Relaxed structures from a DFT study of one Zn atom on free-standing monolayer 1H-MoS2 with two neighbouring empty S columns

They can include metastable forms and reference structures, such as a clean host or a free molecule. Learned potentials proposed many of the starting structures, and made any amorphous part.

A slab (Mo27S50Zn), relaxed in r2SCAN+rVV10:
78
Lattice="14.2758 8.2421 0 -14.2758 8.2421 0 0 0 17" pbc="T T F"
S -2.167 15.141 6.816
S -5.555 4.132 6.912
S -2.347 4.117 6.901
S 3.916 4.067 6.939
S 7.137 4.134 6.907
S 2.376 6.828 6.919
S -7.205 6.89 6.921
S -3.987 6.884 6.904
S -0.796 6.858 6.921
S 5.576 6.867 6.91
S 8.831 6.914 6.906
S -8.816 9.611 6.937
S -5.582 9.631 6.906
S -2.382 9.621 6.89
S 0.807 9.603 6.893
S 3.971 9.62 6.9
S 7.18 9.629 6.903
S 10.468 9.662 6.903
S -3.936 12.379 6.886
S -0.745 12.394 6.859
S 2.327 12.432 6.88
S 5.513 12.389 6.917
S 2.064 1.232 6.996
S 0.721 3.999 6.967
S -10.488 6.926 6.968
Mo -0.422 15.696 8.262
Mo 8.77 5.062 8.442
Mo 10.491 7.828 8.431
Mo -0.777 10.534 8.436
Mo -3.962 10.552 8.448
Mo 2.37 10.55 8.446
Mo -2.313 13.304 8.412
Mo 0.751 13.377 8.409
Mo 3.865 2.248 8.506
Mo -2.261 2.372 8.476
Mo -7.164 5.048 8.464
Mo -0.804 5.03 8.497
Mo 2.349 5 8.495
Mo 5.544 5.03 8.463
Mo -3.971 5.054 8.462
Mo -8.798 7.797 8.495
Mo -5.583 7.797 8.46
Mo -2.391 7.799 8.46
Mo 0.797 7.78 8.462
Mo 3.974 7.781 8.458
Mo 7.197 7.795 8.451
Mo -7.173 10.543 8.462
Mo 5.56 10.539 8.455
Mo 8.779 10.537 8.454
Mo 3.895 13.311 8.47
Mo 0.583 2.267 8.587
Mo -12.099 7.71 8.556
S -5.56 4.124 10.006
S -2.388 4.13 10.044
S 3.948 4.101 10.028
S 7.159 4.146 10.002
S -7.176 6.878 10.023
S -3.987 6.888 10.014
S -0.801 6.893 10.027
S 2.384 6.863 10.021
S 5.585 6.876 10.003
S 8.85 6.91 9.975
S -8.775 9.629 10.029
S -5.566 9.639 10.005
S -2.374 9.641 10.003
S 0.801 9.625 10
S 3.964 9.629 10.003
S 7.177 9.623 10.002
S 10.451 9.634 10.001
S -3.915 12.402 9.989
S -0.741 12.408 9.98
S 2.298 12.427 10.002
S 5.516 12.374 10.008
S -2.045 15.181 9.974
S 2.227 1.31 10.094
S 0.75 4.093 10.086
S -10.426 6.867 10.065
Zn -0.93 0.855 10.184

A slab (Mo27S50Zn), relaxed in r2SCAN+rVV10:
78
Lattice="14.2758 8.2421 0 -14.2758 8.2421 0 0 0 17" pbc="T T F"
S 12.031 7.037 6.817
S -2.345 4.042 6.879
S 3.916 4.044 6.936
S -5.555 4.139 6.892
S -0.79 6.822 6.916
S 2.365 6.801 6.92
S 5.55 6.835 6.905
S -7.174 6.886 6.918
S -3.959 6.872 6.899
S 8.753 6.887 6.885
S -8.794 9.6 6.938
S -5.54 9.638 6.909
S -2.347 9.646 6.902
S 0.801 9.608 6.91
S 3.969 9.59 6.903
S 7.142 9.611 6.889
S 10.362 9.642 6.858
S -7.127 12.356 6.907
S -3.873 12.433 6.905
S 2.392 12.394 6.9
S 5.542 12.367 6.92
S -0.675 12.477 6.902
S 0.755 3.939 6.966
S -10.451 6.868 6.966
S -12.173 9.414 6.995
Mo 13.384 8.271 8.264
Mo -2.315 2.205 8.408
Mo -3.954 5.02 8.444
Mo 8.769 5.064 8.441
Mo 7.158 7.777 8.447
Mo 10.365 7.83 8.412
Mo 8.735 10.544 8.434
Mo -2.251 13.414 8.431
Mo -7.139 5.042 8.461
Mo -0.8 4.96 8.469
Mo 2.354 4.967 8.494
Mo 5.545 5.001 8.462
Mo -8.771 7.777 8.494
Mo -5.549 7.794 8.457
Mo -2.369 7.789 8.453
Mo 0.79 7.756 8.462
Mo 3.961 7.751 8.459
Mo -10.395 10.466 8.505
Mo -7.147 10.529 8.462
Mo 2.392 10.519 8.46
Mo 5.559 10.515 8.458
Mo -3.926 10.577 8.45
Mo -0.761 10.577 8.453
Mo 0.923 13.341 8.475
Mo 3.955 13.274 8.496
Mo 0.629 2.152 8.554
Mo -12.019 7.614 8.585
S -2.365 4.02 10.001
S -5.539 4.124 9.999
S 3.952 4.071 10.028
S -0.801 6.832 10.007
S 2.369 6.831 10.021
S 5.565 6.845 10.004
S -7.14 6.876 10.02
S -3.954 6.861 10.002
S 8.783 6.894 9.988
S 12.123 7.122 9.975
S -8.75 9.611 10.027
S -5.528 9.641 10.002
S -2.353 9.647 10.001
S 0.792 9.607 10.005
S 3.973 9.587 10.013
S 7.163 9.608 10.002
S 10.376 9.639 9.979
S 5.569 12.344 10.025
S -7.105 12.369 10.002
S 2.383 12.352 10.042
S -3.867 12.451 9.975
S -0.706 12.476 10
S 0.734 4.021 10.064
S -10.355 6.846 10.086
S -12.027 9.516 10.093
Zn 0.276 15.251 10.184
